Relaxed structures from a DFT study of P substituting for Al at the Σ5 (310)[001] symmetric tilt grain boundary in CsCl-type RuAl

They can include metastable forms and reference structures, such as a clean host or a free molecule. Learned potentials proposed many of the starting structures, and made any amorphous part.

A bicrystal and its third vector (Al77PRu78), relaxed in r2SCAN:
156
Lattice="8.9491 0 0 0 9.4332 0.0101 0.0001 0.0268 25.0072" pbc="T T T"
Ru 1.492 8.681 0.613
Ru 4.476 8.68 0.612
Ru 7.459 8.681 0.613
Al 0.001 4.096 0.859
Al 2.983 4.097 0.858
Al 5.968 4.097 0.858
Ru 1.492 5.923 1.693
Ru 4.476 5.924 1.694
Ru 7.459 5.923 1.693
Al 0.001 0.983 1.962
Al 2.982 0.982 1.96
Al 5.969 0.982 1.96
Ru 1.493 2.963 2.54
Ru 4.476 2.959 2.533
Ru 7.458 2.963 2.54
Al 0.001 7.753 2.632
Al 2.982 7.752 2.634
Al 5.969 7.752 2.634
Al 0.001 4.804 3.626
Al 2.986 4.803 3.623
Al 5.965 4.803 3.623
Ru 1.492 0.106 3.686
Ru 4.476 0.104 3.681
Ru 7.459 0.106 3.686
Al 0.001 2.034 4.538
Al 2.985 2.033 4.539
Al 5.966 2.033 4.539
Ru 1.49 6.712 4.484
Ru 4.476 6.712 4.482
Ru 7.461 6.712 4.484
Ru 1.495 3.877 5.496
Ru 4.476 3.874 5.495
Ru 7.456 3.877 5.496
Al 0.001 8.549 5.547
Al 2.987 8.551 5.544
Al 5.964 8.551 5.544
Ru 1.494 1.04 6.434
Ru 4.476 1.048 6.429
Ru 7.457 1.04 6.434
Al 0.001 5.784 6.386
Al 2.972 5.797 6.368
Al 5.979 5.797 6.368
Al 0.001 2.87 7.339
Al 2.973 2.888 7.394
Al 5.978 2.888 7.394
Ru 1.494 7.619 7.403
Ru 4.476 7.625 7.406
Ru 7.457 7.619 7.403
Ru 4.476 4.83 8.217
Al 0.001 0.129 8.304
Al 2.976 0.12 8.295
Al 5.975 0.12 8.295
Ru 1.448 4.785 8.322
Ru 7.503 4.785 8.322
Ru 4.476 1.97 9.343
Al 2.98 6.611 9.278
Al 5.971 6.611 9.278
Al 0.001 6.657 9.26
Ru 1.447 2.044 9.411
Ru 7.504 2.044 9.411
P 0.001 3.946 9.929
Al 3.055 3.946 10.001
Al 5.896 3.946 10.001
Ru 1.493 8.489 10.18
Ru 4.476 8.485 10.175
Ru 7.458 8.489 10.18
Al 2.984 0.808 11.012
Al 5.967 0.808 11.012
Al 0.001 0.769 11.064
Ru 1.459 5.551 11.275
Ru 4.476 5.64 11.337
Ru 7.492 5.551 11.274
Al 0.001 7.603 11.93
Al 2.973 7.642 11.939
Al 5.978 7.642 11.939
Ru 0 3.002 12.018
Ru 3.027 2.923 12.191
Ru 5.925 2.923 12.192
Ru 1.498 0.836 13.121
Ru 4.476 0.817 13.131
Ru 7.454 0.836 13.121
Al 0.001 5.377 13.371
Al 2.957 5.378 13.351
Al 5.994 5.378 13.351
Ru 1.483 3.556 14.15
Ru 4.476 3.572 14.193
Ru 7.469 3.556 14.151
Al 0.001 8.519 14.439
Al 2.972 8.517 14.445
Al 5.979 8.517 14.445
Ru 1.488 6.541 15.039
Ru 4.476 6.534 15.003
Ru 7.463 6.541 15.039
Al 0.001 1.746 15.126
Al 2.977 1.746 15.133
Al 5.975 1.746 15.133
Al 0.001 4.679 16.105
Al 2.971 4.687 16.101
Al 5.98 4.687 16.102
Ru 1.49 9.387 16.18
Ru 4.476 9.387 16.17
Ru 7.461 9.387 16.18
Ru 1.493 2.779 16.976
Ru 4.476 2.783 16.972
Ru 7.459 2.779 16.976
Al 0.001 7.456 17.029
Al 2.988 7.455 17.022
Al 5.964 7.455 17.022
Al 0.001 0.943 18.04
Al 2.986 0.941 18.036
Al 5.965 0.941 18.036
Ru 1.492 5.615 17.984
Ru 4.476 5.613 17.974
Ru 7.459 5.615 17.984
Al 0.001 3.69 18.864
Al 2.985 3.693 18.862
Al 5.966 3.693 18.862
Ru 1.494 8.446 18.915
Ru 4.476 8.446 18.914
Ru 7.457 8.446 18.915
Ru 1.494 1.86 19.903
Ru 4.476 1.862 19.902
Ru 7.457 1.86 19.903
Al 0.001 6.602 19.885
Al 2.987 6.599 19.882
Al 5.965 6.599 19.882
Ru 1.493 4.664 20.732
Ru 4.476 4.664 20.731
Ru 7.459 4.664 20.732
Al 0.001 9.365 20.788
Al 2.985 9.364 20.789
Al 5.967 9.364 20.789
Al 0.001 2.881 21.787
Al 2.984 2.882 21.789
Al 5.967 2.882 21.789
Ru 1.493 7.5 21.85
Ru 7.458 7.5 21.85
Ru 4.476 7.5 21.85
Al 0.001 5.538 22.504
Al 2.984 5.538 22.505
Al 5.967 5.538 22.505
Ru 1.493 1.007 22.671
Ru 4.476 1.006 22.67
Ru 7.459 1.007 22.671
Al 0.001 8.687 23.501
Al 2.984 8.687 23.501
Al 5.967 8.687 23.501
Ru 1.492 3.869 23.838
Ru 4.476 3.869 23.838
Ru 7.459 3.869 23.838
Al 0.001 1.837 24.446
Al 2.985 1.838 24.445
Al 5.966 1.838 24.445
Ru 0.001 6.593 24.703
Ru 2.984 6.594 24.703
Ru 5.967 6.594 24.703
